Relaxed structures from a DFT study of one Sn atom on free-standing monolayer 1H-MoS2 with one Mo vacancy

They can include metastable forms and reference structures, such as a clean host or a free molecule. Learned potentials proposed many of the starting structures, and made any amorphous part.

A slab (Mo26S54Sn), relaxed in r2SCAN+rVV10:
81
Lattice="14.2758 8.2421 0 -14.2758 8.2421 0 0 0 17" pbc="T T F"
S -7.912 4.575 6.219
S -4.736 4.566 6.239
S 4.734 4.566 6.239
S 7.91 4.575 6.219
S -6.335 7.316 6.211
S -3.157 7.326 6.219
S -0.001 7.318 6.237
S 3.155 7.327 6.219
S 6.333 7.316 6.211
S -7.959 10.078 6.233
S -4.773 10.068 6.208
S -1.574 10.094 6.222
S 1.571 10.094 6.222
S 4.771 10.068 6.208
S 7.957 10.078 6.234
S -3.214 12.802 6.24
S 3.212 12.802 6.24
S -3.121 1.811 6.328
S 3.119 1.811 6.327
S -1.576 4.548 6.301
S 1.574 4.548 6.301
S -9.512 7.334 6.264
S 9.51 7.334 6.264
S -0.001 12.91 6.277
S -1.617 15.548 6.435
S 1.616 15.547 6.433
S -0.001 1.674 6.636
Mo -4.754 2.754 7.823
Mo 4.752 2.754 7.823
Mo -9.476 5.476 7.799
Mo -6.331 5.49 7.779
Mo -3.179 5.519 7.803
Mo -0.001 5.52 7.835
Mo 3.177 5.519 7.803
Mo 6.329 5.49 7.779
Mo 9.474 5.476 7.799
Mo -7.896 8.24 7.784
Mo -4.755 8.24 7.766
Mo 4.753 8.24 7.766
Mo 7.894 8.24 7.784
Mo -1.582 8.259 7.78
Mo 1.579 8.259 7.78
Mo -6.357 10.986 7.774
Mo -3.191 10.964 7.777
Mo -0.001 11.019 7.789
Mo 3.188 10.964 7.777
Mo 6.355 10.986 7.774
Mo -1.689 13.732 7.82
Mo 1.687 13.732 7.819
Mo -1.594 2.781 7.929
Mo 1.593 2.781 7.929
Mo -11.029 8.245 7.889
Mo 11.027 8.245 7.89
S -7.899 4.561 9.344
S 7.897 4.561 9.344
S -6.316 7.321 9.335
S 6.314 7.321 9.335
S -3.174 7.36 9.339
S 3.172 7.361 9.339
S -7.913 10.072 9.347
S -4.775 10.057 9.328
S -1.584 10.088 9.338
S 1.581 10.088 9.338
S 4.773 10.057 9.328
S 7.911 10.072 9.347
S -0.001 12.872 9.344
S -4.764 4.599 9.359
S 4.762 4.599 9.359
S -1.62 4.675 9.404
S 1.618 4.675 9.404
S -9.403 7.302 9.372
S 9.401 7.301 9.373
S -0.001 7.371 9.355
S -11.059 10.084 9.435
S 11.057 10.084 9.435
S -3.248 12.748 9.355
S 3.246 12.749 9.355
S -12.357 7.142 9.584
S 12.355 7.142 9.585
S -0.001 2.208 9.701
Sn -0.001 16.451 10.792

A slab (Mo26S54Sn), relaxed in r2SCAN+rVV10:
81
Lattice="14.2758 8.2421 0 -14.2758 8.2421 0 0 0 17" pbc="T T F"
S -3.203 1.849 6.946
S -0.004 1.973 6.921
S -7.903 4.563 6.94
S -4.755 4.591 6.942
S -1.605 4.63 6.932
S 1.591 4.641 6.928
S 4.75 4.575 6.94
S 7.908 4.57 6.942
S -9.442 7.298 6.926
S -6.324 7.324 6.939
S -3.171 7.347 6.936
S -0.004 7.348 6.943
S 3.17 7.336 6.939
S 6.326 7.314 6.935
S 9.463 7.317 6.93
S 12.566 7.258 6.919
S -7.932 10.072 6.94
S -4.77 10.069 6.939
S -1.588 10.08 6.939
S 1.587 10.073 6.94
S 4.771 10.055 6.938
S 7.923 10.065 6.941
S -3.226 12.783 6.925
S 3.235 12.768 6.925
S 1.735 15.48 6.931
S 3.163 1.825 6.964
S 0.001 12.831 6.963
Sn -0.031 0.016 8.5
Mo 4.762 2.748 8.5
Mo -4.775 2.757 8.498
Mo -1.658 2.827 8.5
Mo 1.602 2.861 8.501
Mo -9.479 5.472 8.499
Mo -6.332 5.496 8.499
Mo -3.174 5.531 8.499
Mo -0.005 5.524 8.5
Mo 3.172 5.514 8.5
Mo 6.327 5.49 8.499
Mo 9.489 5.483 8.498
Mo -10.974 8.2 8.501
Mo -7.9 8.235 8.5
Mo -4.753 8.246 8.499
Mo 4.757 8.234 8.498
Mo 7.899 8.224 8.498
Mo -1.591 8.258 8.499
Mo 1.587 8.252 8.499
Mo 10.997 8.264 8.498
Mo -6.354 10.983 8.499
Mo -3.19 10.978 8.498
Mo 0.001 10.984 8.499
Mo 3.194 10.964 8.499
Mo 6.35 10.977 8.498
Mo 1.689 13.643 8.5
Mo -1.679 13.663 8.499
S -11.112 10.067 10.038
S 0 12.831 10.035
S -0.005 1.972 10.081
S -7.903 4.562 10.057
S -4.755 4.59 10.056
S -1.606 4.63 10.068
S 1.591 4.642 10.074
S 4.752 4.576 10.06
S 7.909 4.57 10.055
S -9.441 7.298 10.075
S -6.324 7.324 10.06
S -3.172 7.348 10.063
S -0.004 7.349 10.056
S 3.171 7.337 10.059
S 6.327 7.314 10.061
S 9.463 7.317 10.066
S 12.564 7.257 10.078
S -7.931 10.072 10.059
S -4.77 10.069 10.059
S -1.588 10.081 10.059
S 1.587 10.074 10.059
S 4.772 10.055 10.059
S 7.923 10.064 10.055
S 11.071 10.09 10.052
S -3.226 12.784 10.072
S 3.235 12.767 10.075
S 1.735 15.48 10.07
